Relaxed structures from a DFT study of Cu on Si's site at the C core of the basal 30° Shockley partial in SiC (P63mc)

They can include metastable forms and reference structures, such as a clean host or a free molecule. Learned potentials proposed many of the starting structures, and made any amorphous part.

The defect in the dipole's cell (C448CuSi447, charge +1), relaxed in r2SCAN:
896
Lattice="19.1785 -20.1684 -0.681 18.2296 20.1684 0.7312 0 0 12.3107" pbc="T T T"
Si 20.813 -2.2 0.134
C 15.389 -0.328 0.079
C 17.271 -17.957 0.192
Si 20.84 -17.332 0.201
C 20.895 -5.352 0.242
Si 19.102 -4.728 0.226
C 19.05 -2.833 0.155
C 24.434 -2.798 0.189
Si 15.485 -2.217 0.183
Si 26.211 -2.151 0.209
C 15.553 -15.434 0.284
C 20.89 -15.442 0.254
Si 19.117 -14.808 0.261
C 19.142 -12.913 0.291
C 24.502 -12.926 0.322
Si 15.587 -12.286 0.323
Si 20.927 -12.29 0.294
C 15.592 -10.403 0.323
C 20.932 -10.397 0.304
Si 17.369 -9.771 0.301
Si 22.714 -9.763 0.327
C 12.032 -7.893 0.349
C 17.36 -7.878 0.282
C 22.705 -7.86 0.32
Si 15.58 -7.259 0.294
Si 20.917 -7.244 0.285
C 15.559 -5.373 0.264
Si 13.778 -4.752 0.3
Si 24.471 -4.699 0.28
C 13.734 -2.858 0.259
Si 10.217 -2.304 0.286
C 13.806 -12.904 0.362
C 10.257 -10.392 0.423
C 26.288 -10.402 0.39
Si 12.037 -9.773 0.371
Si 10.252 -7.286 0.408
Si 26.284 -7.215 0.395
C 10.247 -5.414 0.407
C 26.279 -5.3 0.361
Si 28.071 -9.769 0.456
C 28.066 -7.854 0.479
Si 8.475 -4.79 0.49
Si 29.895 -4.703 0.541
C 8.474 -2.91 0.523
C 31.673 -5.348 0.595
C 29.937 -2.8 0.597
Si 5.002 -2.223 0.649
Cu 8.727 0.214 0.621
C 3.222 -2.845 0.666
Si 31.755 -2.195 0.685
C 5.081 -0.329 0.762
C 31.876 -0.297 0.83
Si 3.332 0.312 0.783
Si 35.424 0.322 0.836
Si 30.149 0.352 0.898
C 3.43 2.202 0.885
C 30.204 2.244 1.021
Si 7.068 2.777 0.983
Si 33.745 2.847 0.959
C 7.093 4.687 1.017
Si 5.307 5.337 0.977
Si 7.113 7.86 1.049
C 8.879 2.203 1.098
Si 28.488 2.973 1.143
Si 10.696 5.297 1.139
Si 32.021 5.377 1.067
C 10.69 7.214 1.134
C 28.489 4.823 1.163
Si 26.709 5.423 1.242
C 26.709 7.296 1.231
Si 12.472 7.854 1.212
Si 28.488 7.906 1.17
C 12.465 9.756 1.22
Si 24.926 10.399 1.225
C 24.928 12.278 1.217
Si 12.473 12.922 1.249
C 24.996 2.254 1.323
C 12.497 4.687 1.267
C 23.182 4.753 1.325
Si 16.076 5.352 1.331
Si 21.401 5.375 1.345
C 16.052 7.248 1.287
C 21.384 7.265 1.311
Si 17.827 7.878 1.307
Si 23.152 7.898 1.285
C 17.818 9.767 1.293
C 23.149 9.775 1.264
Si 14.249 10.391 1.264
Si 19.596 10.4 1.292
C 14.253 12.293 1.283
C 19.604 12.293 1.298
Si 17.828 12.916 1.308
Si 23.158 12.906 1.267
C 17.853 14.806 1.339
C 23.174 14.788 1.299
Si 16.083 15.438 1.338
Si 21.411 15.431 1.336
C 14.337 2.193 1.423
C 19.706 2.216 1.431
Si 12.521 2.792 1.363
Si 17.915 2.839 1.429
Si 23.217 2.869 1.377
C 17.865 4.727 1.361
C 16.133 17.335 1.398
Si 17.925 17.964 1.417
C 23.345 -0.298 1.535
Si 19.803 0.322 1.537
Si 25.067 0.361 1.453
C 18.003 19.859 1.496
C 18.056 -0.321 1.573
Si 14.434 0.303 1.585
C 19.932 -17.958 1.725
Si 18.17 -17.327 1.74
C 16.389 -2.844 1.722
C 21.729 -2.822 1.695
Si 18.145 -2.209 1.681
Si 23.498 -2.185 1.693
C 12.626 -0.344 1.663
C 18.216 -15.439 1.794
Si 16.45 -14.803 1.823
Si 21.792 -14.811 1.804
C 21.818 -12.913 1.832
Si 18.253 -12.288 1.835
C 18.259 -10.4 1.839
Si 20.039 -9.767 1.839
C 14.692 -7.879 1.842
C 20.029 -7.87 1.825
Si 18.246 -7.252 1.814
C 18.222 -5.363 1.777
C 23.58 -5.333 1.821
Si 16.437 -4.737 1.785
Si 21.779 -4.719 1.775
C 27.203 -2.725 1.822
Si 12.812 -2.226 1.784
C 16.471 -12.912 1.853
Si 12.925 -12.273 1.911
Si 23.607 -12.293 1.857
C 12.927 -10.398 1.902
C 23.61 -10.394 1.873
Si 14.702 -9.769 1.863
Si 25.393 -9.761 1.919
C 25.387 -7.847 1.924
Si 12.91 -7.262 1.875
Si 23.596 -7.232 1.863
C 12.888 -5.374 1.855
Si 11.106 -4.747 1.925
Si 27.189 -4.663 1.907
C 11.048 -2.811 1.914
Si 9.364 -9.773 1.97
C 9.361 -7.899 1.953
Si 7.588 -7.276 2.016
Si 28.966 -7.226 2.035
C 7.595 -5.402 2.037
C 28.975 -5.317 2.05
Si 5.839 -4.746 2.101
Si 7.657 -2.216 2.099
Si 29.044 -2.171 2.134
Si 32.583 -4.723 2.158
C 5.875 -2.85 2.162
C 32.632 -2.824 2.223
Si 2.35 -2.207 2.217
Si 34.435 -2.202 2.264
C 2.42 -0.312 2.299
C 7.745 -0.321 2.274
Si 0.669 0.32 2.318
Si 5.999 0.305 2.313
C 29.252 -0.291 2.43
C 34.52 -0.306 2.363
Si 32.767 0.331 2.395
Si 27.621 0.55 2.41
Si 4.34 2.829 2.446
C 6.112 2.19 2.475
C 32.847 2.22 2.493
C 4.391 4.72 2.499
Si 31.101 2.866 2.562
C 31.126 4.751 2.612
Si 8.004 5.317 2.578
C 8.008 7.228 2.596
C 27.614 2.363 2.704
Si 9.791 2.762 2.672
C 9.799 4.676 2.66
Si 29.373 5.42 2.693
C 29.376 7.294 2.701
Si 9.794 7.852 2.663
C 9.788 9.759 2.685
Si 11.57 10.394 2.75
Si 25.843 2.925 2.831
C 25.827 4.792 2.801
Si 13.395 5.333 2.807
Si 24.051 5.4 2.847
C 13.375 7.235 2.767
C 24.043 7.282 2.821
Si 15.154 7.868 2.814
Si 20.492 7.886 2.847
Si 25.817 7.905 2.776
C 15.144 9.762 2.809
C 20.486 9.771 2.83
C 25.815 9.776 2.756
Si 16.926 10.396 2.83
Si 22.261 10.403 2.808
C 11.57 12.303 2.774
C 16.932 12.293 2.842
C 22.267 12.289 2.809
Si 15.154 12.916 2.831
Si 20.495 12.915 2.838
C 11.612 2.151 2.91
C 22.356 2.23 2.935
C 15.191 4.716 2.871
C 20.527 4.736 2.896
Si 18.743 5.363 2.892
C 18.721 7.256 2.852
C 15.179 14.81 2.861
C 20.517 14.802 2.869
Si 18.751 15.436 2.887
C 18.796 17.331 2.946
C 26.053 -0.25 3.011
C 17.037 2.207 2.976
Si 15.237 2.826 2.951
Si 20.573 2.849 2.956
C 15.392 -0.332 3.118
C 20.701 -0.311 3.096
Si 17.142 0.312 3.083
Si 22.444 0.337 3.054
C 19.048 -2.833 3.235
Si 15.483 -2.22 3.245
Si 20.811 -2.2 3.213
C 17.271 -17.956 3.269
Si 20.835 -17.329 3.278
C 20.887 -15.439 3.332
Si 19.115 -14.807 3.339
C 15.559 -5.374 3.338
C 20.894 -5.352 3.321
Si 19.101 -4.728 3.305
C 13.733 -2.862 3.311
C 24.446 -2.788 3.266
Si 26.232 -2.131 3.29
Si 11.775 0.267 3.282
C 15.554 -15.434 3.361
C 13.807 -12.903 3.439
C 19.14 -12.912 3.369
C 24.499 -12.919 3.399
Si 15.587 -12.286 3.399
Si 20.926 -12.288 3.372
C 15.592 -10.403 3.397
C 20.932 -10.396 3.382
Si 12.036 -9.772 3.447
Si 17.369 -9.771 3.378
Si 22.714 -9.763 3.405
C 12.031 -7.891 3.425
C 17.36 -7.878 3.358
C 22.704 -7.861 3.398
Si 15.58 -7.259 3.371
Si 20.916 -7.245 3.363
C 26.281 -5.3 3.438
Si 13.777 -4.753 3.371
Si 24.476 -4.694 3.358
C 10.257 -10.39 3.5
C 26.288 -10.4 3.468
Si 28.071 -9.767 3.534
Si 10.251 -7.282 3.475
Si 26.284 -7.215 3.472
C 10.244 -5.409 3.475
C 28.067 -7.853 3.557
Si 8.472 -4.779 3.57
Si 29.894 -4.703 3.623
C 8.467 -2.901 3.626
Si 10.219 -2.3 3.574
C 31.672 -5.348 3.674
C 3.218 -2.843 3.739
C 29.933 -2.799 3.685
Si 4.996 -2.213 3.721
Si 31.75 -2.19 3.768
C 5.057 -0.32 3.817
Si 3.316 0.317 3.849
C 31.855 -0.293 3.922
Si 8.579 0.289 3.85
Si 35.425 0.322 3.915
Si 30.109 0.361 3.993
C 3.422 2.207 3.961
Si 7.035 2.813 4.047
Si 33.745 2.848 4.037
C 8.815 2.158 4.125
C 30.206 2.243 4.104
C 7.082 4.704 4.092
Si 5.3 5.348 4.054
Si 32.022 5.378 4.144
Si 7.111 7.863 4.128
C 10.206 -0.494 4.15
Si 28.482 2.934 4.228
C 28.485 4.801 4.244
Si 10.705 5.314 4.219
C 10.694 7.224 4.215
Si 28.487 7.908 4.248
C 12.506 4.696 4.34
Si 26.711 5.418 4.32
C 26.71 7.293 4.309
Si 12.475 7.858 4.291
C 12.466 9.759 4.298
C 23.15 9.776 4.342
Si 14.25 10.392 4.342
Si 24.925 10.401 4.301
C 24.928 12.281 4.293
Si 12.473 12.923 4.327
Si 23.158 12.911 4.341
C 24.998 2.263 4.397
Si 12.542 2.803 4.433
C 17.864 4.726 4.439
C 23.182 4.754 4.402
Si 16.075 5.351 4.409
Si 21.401 5.375 4.422
C 16.052 7.247 4.365
C 21.384 7.265 4.388
Si 17.827 7.878 4.384
Si 23.152 7.898 4.362
C 17.818 9.767 4.371
Si 19.596 10.4 4.37
C 14.254 12.294 4.361
C 19.603 12.293 4.376
Si 17.828 12.916 4.386
C 17.853 14.806 4.417
C 23.174 14.794 4.369
Si 16.083 15.438 4.416
Si 21.41 15.433 4.411
Si 25.106 0.378 4.514
C 14.36 2.195 4.497
C 19.703 2.216 4.509
Si 17.913 2.837 4.506
Si 23.218 2.87 4.452
C 16.133 17.334 4.476
Si 17.925 17.964 4.495
C 23.367 -0.289 4.601
Si 19.793 0.321 4.615
C 18.003 19.86 4.577
C 12.842 -0.362 4.73
C 18.038 -0.319 4.65
Si 14.532 0.301 4.653
C 19.933 -17.958 4.804
Si 18.17 -17.328 4.819
C 16.379 -2.841 4.799
C 21.733 -2.819 4.771
Si 18.138 -2.208 4.758
Si 23.503 -2.178 4.767
C 18.216 -15.439 4.873
Si 16.449 -14.803 4.901
Si 21.79 -14.809 4.882
C 16.47 -12.911 4.931
C 21.817 -12.912 4.91
Si 18.253 -12.288 4.913
Si 23.606 -12.293 4.936
C 18.259 -10.4 4.917
Si 14.707 -9.776 4.941
Si 20.038 -9.767 4.918
C 14.704 -7.893 4.919
C 20.028 -7.87 4.903
Si 18.244 -7.252 4.892
Si 23.596 -7.232 4.94
C 12.925 -5.417 4.931
C 18.219 -5.363 4.854
C 23.581 -5.334 4.896
Si 16.433 -4.736 4.863
Si 21.781 -4.718 4.852
C 27.196 -2.732 4.903
Si 12.868 -2.257 4.862
Si 12.926 -12.273 4.988
C 12.928 -10.397 4.979
C 23.61 -10.394 4.952
Si 9.365 -9.77 5.047
Si 25.394 -9.76 4.997
C 9.364 -7.891 5.03
C 25.387 -7.846 5.001
Si 12.929 -7.284 4.952
Si 11.151 -4.834 5
Si 27.187 -4.665 4.985
C 11.163 -3.004 4.991
Si 7.588 -7.275 5.092
Si 28.965 -7.227 5.114
C 7.59 -5.402 5.112
C 28.973 -5.319 5.129
Si 5.828 -4.752 5.178
Si 32.584 -4.724 5.235
C 5.843 -2.866 5.24
Si 7.6 -2.24 5.188
Si 29.022 -2.158 5.215
C 32.635 -2.826 5.299
Si 2.354 -2.207 5.296
Si 34.436 -2.202 5.341
C 7.61 -0.35 5.307
C 2.43 -0.312 5.382
C 34.526 -0.306 5.439
Si 0.673 0.319 5.4
Si 5.924 0.308 5.382
C 29.162 -0.264 5.497
Si 32.776 0.333 5.466
C 6.099 2.193 5.545
Si 4.333 2.835 5.522
C 32.85 2.221 5.57
Si 31.103 2.869 5.637
C 4.388 4.724 5.576
Si 9.801 2.749 5.709
C 9.801 4.662 5.721
C 31.128 4.752 5.689
Si 8.005 5.315 5.652
C 8.01 7.227 5.673
Si 9.794 7.854 5.742
C 27.592 2.365 5.781
Si 29.374 5.422 5.763
C 13.376 7.234 5.846
C 29.377 7.295 5.775
C 9.788 9.76 5.764
C 25.816 9.778 5.832
Si 11.57 10.394 5.828
C 10.243 -0.512 5.89
Si 25.831 2.932 5.908
C 25.823 4.796 5.88
Si 13.396 5.331 5.888
Si 24.049 5.402 5.925
C 18.721 7.256 5.93
C 24.043 7.283 5.899
Si 15.154 7.868 5.893
Si 20.493 7.886 5.925
Si 25.817 7.906 5.853
C 15.144 9.762 5.887
C 20.486 9.771 5.907
Si 16.926 10.396 5.908
Si 22.262 10.404 5.885
C 11.57 12.303 5.852
C 16.932 12.292 5.92
C 22.268 12.292 5.885
Si 15.154 12.916 5.909
Si 20.496 12.916 5.915
C 15.179 14.809 5.939
C 20.518 14.803 5.946
C 11.641 2.159 5.96
C 22.359 2.23 6.012
Si 15.238 2.826 6.032
Si 20.574 2.849 6.033
C 15.192 4.716 5.952
C 20.528 4.736 5.973
Si 18.744 5.362 5.969
Si 18.751 15.437 5.965
C 18.798 17.332 6.024
C 25.966 -0.282 6.077
Si 22.452 0.337 6.123
Si 27.603 0.552 6.084
C 17.037 2.208 6.059
C 15.397 -0.329 6.23
C 20.706 -0.311 6.169
Si 11.869 0.268 6.185
Si 17.144 0.313 6.182
C 17.272 -17.957 6.349
C 19.049 -2.833 6.309
C 24.433 -2.798 6.345
Si 15.489 -2.218 6.336
Si 20.813 -2.2 6.289
Si 20.838 -17.331 6.358
C 15.553 -15.434 6.44
C 20.888 -15.441 6.41
Si 19.116 -14.808 6.417
C 19.141 -12.913 6.447
C 17.361 -7.879 6.437
Si 15.582 -7.261 6.449
Si 20.916 -7.244 6.44
C 15.561 -5.375 6.419
C 20.894 -5.352 6.397
Si 19.101 -4.728 6.381
Si 24.471 -4.699 6.436
C 13.742 -2.864 6.41
Si 26.211 -2.15 6.364
C 13.806 -12.904 6.517
C 24.502 -12.926 6.476
Si 15.587 -12.287 6.478
Si 20.927 -12.289 6.45
C 15.592 -10.404 6.477
C 20.932 -10.397 6.46
C 26.288 -10.402 6.546
Si 12.037 -9.774 6.526
Si 17.37 -9.771 6.456
Si 22.714 -9.763 6.483
C 12.033 -7.894 6.504
C 22.705 -7.86 6.476
C 26.279 -5.3 6.516
Si 13.781 -4.756 6.453
Si 10.249 -2.32 6.468
C 10.257 -10.392 6.577
Si 28.071 -9.768 6.613
C 28.066 -7.854 6.635
Si 10.253 -7.288 6.561
Si 26.284 -7.215 6.551
C 10.249 -5.418 6.559
Si 8.479 -4.786 6.637
Si 29.895 -4.703 6.697
C 8.487 -2.909 6.673
Si 8.667 0.25 6.745
C 31.673 -5.348 6.751
C 3.22 -2.844 6.821
C 29.937 -2.8 6.753
Si 4.999 -2.22 6.805
Si 31.755 -2.194 6.841
C 5.071 -0.327 6.917
Si 3.326 0.314 6.942
C 31.876 -0.297 6.986
Si 35.424 0.322 6.994
C 3.427 2.204 7.041
Si 30.149 0.352 7.053
Si 7.054 2.788 7.111
Si 33.745 2.847 7.115
Si 5.306 5.338 7.13
C 8.852 2.116 7.164
C 30.204 2.244 7.177
C 7.092 4.686 7.165
Si 32.021 5.377 7.222
Si 7.113 7.86 7.205
Si 28.488 2.973 7.298
C 28.489 4.823 7.318
Si 10.7 5.3 7.293
C 10.691 7.215 7.291
Si 28.488 7.906 7.325
C 12.5 4.688 7.421
Si 26.709 5.423 7.398
C 16.053 7.248 7.443
C 26.709 7.296 7.386
Si 12.473 7.855 7.369
Si 23.152 7.898 7.44
C 12.465 9.757 7.376
C 17.818 9.767 7.449
C 23.149 9.775 7.419
Si 14.249 10.391 7.42
Si 19.596 10.4 7.448
Si 24.926 10.399 7.378
C 14.253 12.293 7.438
C 24.928 12.278 7.369
Si 12.473 12.923 7.405
Si 23.158 12.909 7.42
C 23.174 14.791 7.45
C 24.996 2.254 7.478
Si 12.528 2.791 7.51
Si 23.216 2.869 7.532
C 17.866 4.727 7.517
C 23.182 4.753 7.48
Si 16.077 5.352 7.487
Si 21.401 5.375 7.5
C 21.384 7.265 7.466
Si 17.828 7.878 7.462
C 19.604 12.293 7.454
Si 17.828 12.916 7.464
C 17.853 14.806 7.494
Si 16.083 15.438 7.494
Si 21.411 15.432 7.49
Si 25.066 0.361 7.608
C 14.345 2.192 7.577
C 19.707 2.216 7.587
Si 17.916 2.839 7.584
C 16.133 17.335 7.554
Si 17.925 17.964 7.574
C 18.058 -0.321 7.729
C 23.345 -0.297 7.691
Si 14.458 0.3 7.742
Si 19.804 0.322 7.693
C 18.004 19.86 7.657
Si 18.147 -2.209 7.837
Si 23.497 -2.185 7.849
C 12.677 -0.355 7.82
C 19.936 -17.96 7.883
Si 18.173 -17.329 7.897
C 18.223 -5.364 7.932
Si 16.439 -4.738 7.941
Si 21.778 -4.719 7.931
C 16.391 -2.845 7.878
C 21.728 -2.822 7.851
Si 12.832 -2.238 7.939
C 18.218 -15.44 7.951
Si 16.45 -14.804 7.979
Si 21.797 -14.816 7.958
C 16.472 -12.913 8.009
C 21.82 -12.916 7.988
Si 18.254 -12.289 7.99
Si 23.608 -12.296 8.013
C 18.26 -10.402 7.995
C 23.61 -10.396 8.029
Si 14.704 -9.772 8.019
Si 20.039 -9.768 7.996
C 14.695 -7.883 7.997
C 20.029 -7.871 7.981
Si 12.915 -7.269 8.03
Si 18.246 -7.252 7.97
Si 23.596 -7.232 8.019
C 12.897 -5.384 8.009
C 23.58 -5.334 7.976
C 27.203 -2.725 7.977
Si 12.925 -12.274 8.066
C 12.928 -10.4 8.057
Si 9.364 -9.776 8.124
Si 25.394 -9.762 8.075
C 9.363 -7.903 8.107
C 25.387 -7.848 8.079
Si 11.118 -4.769 8.077
Si 27.189 -4.663 8.062
C 11.077 -2.851 8.068
Si 7.589 -7.282 8.167
Si 28.966 -7.227 8.191
C 7.597 -5.41 8.185
C 28.975 -5.317 8.206
Si 5.839 -4.754 8.254
Si 32.583 -4.724 8.314
C 5.878 -2.862 8.314
Si 7.666 -2.265 8.254
Si 29.044 -2.171 8.29
C 7.824 -0.373 8.331
C 32.632 -2.824 8.379
Si 2.353 -2.209 8.373
Si 34.435 -2.202 8.42
Si 6.036 0.284 8.439
C 2.432 -0.314 8.464
C 34.52 -0.306 8.52
Si 0.675 0.319 8.48
C 29.253 -0.291 8.586
Si 32.767 0.331 8.551
Si 27.621 0.55 8.563
C 6.133 2.172 8.618
C 32.847 2.219 8.649
Si 4.352 2.818 8.597
Si 31.101 2.866 8.717
C 4.398 4.712 8.653
Si 8.003 5.306 8.729
Si 9.786 2.724 8.791
C 9.794 4.643 8.796
C 31.126 4.751 8.767
Si 29.373 5.42 8.848
C 8.009 7.22 8.75
Si 9.793 7.848 8.819
C 9.787 9.756 8.842
C 27.614 2.363 8.859
C 13.376 7.233 8.923
C 29.376 7.293 8.856
Si 25.817 7.905 8.931
C 25.815 9.775 8.91
Si 11.569 10.392 8.905
C 11.569 12.302 8.929
C 11.616 2.137 9.048
Si 25.843 2.925 8.986
C 15.191 4.715 9.027
C 25.827 4.791 8.956
Si 13.395 5.331 8.961
Si 18.744 5.362 9.048
Si 24.051 5.4 9.002
C 18.721 7.256 9.008
C 24.043 7.281 8.977
Si 15.154 7.868 8.97
Si 20.492 7.886 9.003
C 15.144 9.761 8.965
C 20.486 9.77 8.985
Si 16.925 10.395 8.986
Si 22.261 10.402 8.963
C 16.932 12.293 8.998
C 22.268 12.289 8.962
Si 15.153 12.915 8.987
Si 20.496 12.915 8.993
C 15.179 14.809 9.017
C 20.518 14.802 9.024
Si 18.751 15.436 9.043
C 17.038 2.207 9.132
C 22.357 2.23 9.091
Si 15.239 2.826 9.106
Si 20.573 2.849 9.112
C 20.527 4.736 9.052
C 18.798 17.331 9.102
C 26.053 -0.25 9.166
Si 17.147 0.312 9.243
Si 22.445 0.337 9.21
C 15.401 -0.333 9.28
C 20.701 -0.311 9.253
C 17.272 -17.957 9.425
Si 20.847 -17.335 9.435
C 19.048 -2.833 9.391
C 24.446 -2.788 9.421
Si 15.489 -2.221 9.404
Si 20.811 -2.2 9.369
Si 26.232 -2.131 9.445
Si 11.811 0.253 9.4
C 15.554 -15.434 9.517
C 20.893 -15.445 9.487
Si 19.119 -14.81 9.495
C 19.143 -12.914 9.525
Si 20.928 -12.291 9.528
C 20.932 -10.399 9.538
Si 17.37 -9.772 9.533
C 17.361 -7.879 9.514
Si 15.582 -7.261 9.526
Si 20.916 -7.245 9.518
C 15.562 -5.376 9.494
C 20.894 -5.353 9.477
Si 13.781 -4.758 9.528
Si 19.101 -4.729 9.461
Si 24.476 -4.694 9.513
C 13.741 -2.867 9.471
C 13.807 -12.904 9.594
C 24.502 -12.927 9.554
Si 15.587 -12.287 9.555
C 15.593 -10.404 9.552
C 26.288 -10.404 9.624
Si 12.038 -9.776 9.602
Si 22.714 -9.765 9.561
C 12.035 -7.897 9.581
C 22.704 -7.862 9.554
Si 10.255 -7.293 9.631
Si 26.284 -7.215 9.628
C 10.253 -5.426 9.631
C 26.281 -5.3 9.593
C 10.257 -10.392 9.656
Si 28.071 -9.77 9.689
C 28.066 -7.854 9.712
Si 8.48 -4.81 9.72
Si 10.237 -2.344 9.693
C 31.672 -5.348 9.829
Si 29.894 -4.703 9.778
C 8.485 -2.948 9.768
C 29.933 -2.8 9.84
C 3.225 -2.844 9.893
Si 5.009 -2.228 9.875
Si 31.75 -2.19 9.924
C 5.119 -0.334 9.972
Si 8.619 0.24 9.96
Si 3.35 0.311 10.009
C 31.855 -0.293 10.077
Si 35.427 0.322 10.07
Si 30.109 0.361 10.148
C 3.442 2.199 10.118
C 10.25 -0.534 10.197
Si 7.051 2.79 10.199
Si 33.746 2.848 10.192
C 7.088 4.686 10.246
Si 5.306 5.337 10.209
C 8.825 2.116 10.26
C 30.206 2.243 10.259
Si 32.023 5.377 10.3
Si 7.113 7.857 10.283
Si 28.482 2.934 10.383
C 28.485 4.801 10.399
Si 10.697 5.289 10.368
C 10.69 7.208 10.367
Si 12.472 7.851 10.446
Si 28.487 7.907 10.403
C 24.929 12.278 10.448
C 12.503 4.689 10.492
Si 26.711 5.418 10.476
C 16.052 7.247 10.521
C 21.384 7.265 10.543
C 26.709 7.293 10.464
Si 17.827 7.877 10.54
Si 23.152 7.898 10.517
C 12.464 9.754 10.453
C 17.818 9.766 10.527
C 23.15 9.775 10.497
Si 14.248 10.39 10.497
Si 19.596 10.4 10.525
Si 24.926 10.399 10.456
C 14.253 12.292 10.516
C 19.604 12.293 10.532
Si 12.473 12.922 10.482
Si 17.828 12.915 10.541
Si 23.158 12.906 10.495
C 23.174 14.786 10.522
C 24.998 2.263 10.552
Si 12.537 2.798 10.58
Si 23.218 2.87 10.608
C 17.864 4.726 10.595
C 23.182 4.754 10.557
Si 16.074 5.35 10.565
Si 21.402 5.375 10.578
C 17.854 14.806 10.572
Si 16.084 15.438 10.571
Si 21.412 15.43 10.566
C 16.134 17.334 10.631
Si 25.107 0.378 10.669
C 14.357 2.194 10.651
C 19.703 2.216 10.665
Si 17.912 2.837 10.663
Si 17.926 17.964 10.651
C 18.005 19.859 10.734
C 18.04 -0.319 10.81
C 23.368 -0.289 10.756
Si 14.533 0.302 10.812
Si 19.794 0.321 10.773
C 21.733 -2.819 10.926
Si 18.139 -2.208 10.916
Si 23.503 -2.178 10.922
C 12.839 -0.362 10.882
C 19.938 -17.961 10.958
Si 18.173 -17.33 10.973
C 18.218 -15.44 11.028
Si 21.797 -14.815 11.037
Si 18.244 -7.252 11.048
C 18.22 -5.363 11.01
Si 16.433 -4.736 11.02
Si 21.781 -4.718 11.008
C 16.38 -2.841 10.958
Si 12.868 -2.259 11.016
Si 16.45 -14.804 11.056
C 16.471 -12.912 11.086
C 21.82 -12.916 11.066
Si 12.926 -12.273 11.144
Si 18.254 -12.289 11.068
Si 23.608 -12.296 11.091
C 12.929 -10.398 11.135
C 18.259 -10.401 11.072
C 23.61 -10.397 11.107
Si 14.708 -9.776 11.096
Si 20.038 -9.768 11.073
C 14.705 -7.894 11.075
C 20.028 -7.871 11.058
Si 12.93 -7.286 11.108
Si 23.596 -7.232 11.095
C 12.927 -5.419 11.089
C 23.581 -5.334 11.051
Si 27.188 -4.665 11.14
C 11.164 -3.009 11.143
C 27.196 -2.732 11.058
Si 9.366 -9.772 11.203
Si 25.394 -9.762 11.152
C 9.366 -7.894 11.187
C 25.387 -7.847 11.156
Si 7.588 -7.282 11.249
Si 11.152 -4.841 11.159
Si 28.965 -7.228 11.269
C 7.591 -5.411 11.27
C 28.973 -5.32 11.284
Si 5.826 -4.768 11.334
Si 7.61 -2.306 11.316
Si 32.584 -4.725 11.39
C 5.841 -2.888 11.394
Si 2.359 -2.209 11.45
Si 29.022 -2.158 11.37
C 7.652 -0.456 11.367
C 32.635 -2.826 11.454
Si 34.436 -2.202 11.496
C 2.443 -0.314 11.532
C 34.525 -0.306 11.593
Si 0.681 0.318 11.552
Si 5.986 0.294 11.573
Si 32.775 0.333 11.621
C 29.162 -0.264 11.653
C 6.133 2.175 11.712
C 32.849 2.221 11.725
Si 4.353 2.822 11.683
C 4.397 4.713 11.732
C 10.232 -0.526 11.817
Si 31.103 2.869 11.792
C 31.127 4.752 11.844
Si 8.005 5.302 11.81
C 8.009 7.219 11.829
C 27.592 2.365 11.936
Si 9.796 2.698 11.877
C 9.795 4.639 11.879
Si 29.374 5.422 11.918
C 29.377 7.295 11.931
Si 9.793 7.847 11.896
C 9.787 9.756 11.918
C 25.823 4.796 12.035
Si 13.391 5.327 12.043
C 13.374 7.23 12.001
Si 15.153 7.866 12.048
Si 25.817 7.906 12.008
C 15.143 9.76 12.042
C 25.816 9.777 11.988
Si 11.569 10.392 11.982
Si 22.262 10.403 12.041
C 11.569 12.302 12.007
C 22.269 12.29 12.041
C 11.64 2.162 12.114
Si 25.831 2.932 12.063
C 15.189 4.715 12.107
C 20.528 4.736 12.128
Si 18.744 5.362 12.125
Si 24.049 5.402 12.08
C 18.721 7.256 12.085
C 24.043 7.283 12.054
Si 20.493 7.886 12.08
C 20.486 9.771 12.063
Si 16.925 10.395 12.063
C 16.932 12.292 12.075
Si 15.154 12.915 12.064
Si 20.496 12.915 12.07
C 15.179 14.808 12.094
C 20.52 14.802 12.101
Si 18.753 15.437 12.12
C 25.967 -0.282 12.233
Si 27.603 0.552 12.238
C 17.034 2.208 12.214
C 22.359 2.23 12.168
Si 15.233 2.826 12.188
Si 20.574 2.849 12.188
C 18.801 17.332 12.179
C 20.707 -0.311 12.325
Si 11.838 0.288 12.32
Si 17.14 0.313 12.34
Si 22.453 0.337 12.278
